Crystal record: Y2Al2Se (R-3m)

Y2Al2Se was derived from Y2Ga2Se (R-3m; itself a constructed crystal) by replacing Ga by Al.

Method
Our DFT code relaxed the cell in r2SCAN, with our DFT code's soft PAW datasets, plane waves to 500 eV, Gaussian smearing of 0.1 eV. A copy was also relaxed with PBEsol (our DFT code).

Computing times, on virtual CPUs of a shared AMD EPYC server
Method | k-points | One run
r2SCAN (our DFT code) | 10×10×10 | 45 s on 1 CPU
PBEsol (our DFT code) | 10×10×10 | 34 s on 1 CPU
r2SCAN+SOC (our DFT code) | 10×10×10 | 77 s on 1 CPU
TM (VASP) | 10×10×10 | not given
HSE06 (our DFT code) | 8×8×8 | 27 s on 6 CPUs
HSE12 (our DFT code) | 8×8×8 | 28 s on 6 CPUs
One run is the wall time to compute the 5-atom cell from scratch, at fixed geometry with those k-points, plus any analysis of its bands, orbitals and charges, which differs between methods.

The plasma energy is the unscreened one, from the bands' slopes on the Fermi surface, which was sampled on a fine grid of its own, and not on the k-mesh. It is not the plasmon's energy, which is shifted by transitions between bands. Among metals that have been measured, Drude fits to optical data mostly come within 10% of such values for simple and noble metals. They are up to about 40% lower for transition metals and their compounds, and lower still for strongly correlated ones. The mean over directions is a root mean square. The resistivity is only the part that phonons cause in a perfect, ordered crystal, by the Boltzmann equation with harmonic phonons and no thermal expansion. In tests, half of 74 compounds measured 1.1 to 2 times r2SCAN's value, or 1.2 to 2.1 times PBEsol's, in part from their defects. A quarter measured more, carbides often several times as much, and a few about a third less than was computed. The mean over directions is the inverse of the mean conductivity, and is near a polycrystal's value.

Properties
Property | Method and value
Formation energy (eV/atom) | r2SCAN gives −1.129, PBEsol gives −1.008
Volume per atom (Å³) | r2SCAN gives 23.26, PBEsol gives 22.34
Resistivity from phonons at 300 K (mean over directions), in μΩ cm | r2SCAN gives 46.0, PBEsol gives 30.7
Drude plasma energy (mean over directions), in eV | r2SCAN gives 2.99, PBEsol gives 2.68

It has no band gap in r2SCAN, and the states at the Fermi level are mainly Y d. It has none in HSE06 or HSE12 either.

Stability
At 0 K, r2SCAN finds no imaginary vibration in a supercell of 320 atoms.

Structure
The crystal is trigonal (R-3m). Its primitive cell in JSON:
{"lattice_angstrom": [[2.1107, 3.6559, 0.0], [-2.1107, 3.6559, 0.0], [0.0, -2.4373, 7.5344]], "species": ["Al", "Al", "Se", "Y", "Y"], "fractional": [[0.1748, 0.1748, 0.5245], [0.8252, 0.8252, 0.4755], [0.0, 0.0, 0.0], [0.408, 0.408, 0.2239], [0.592, 0.592, 0.7761]]}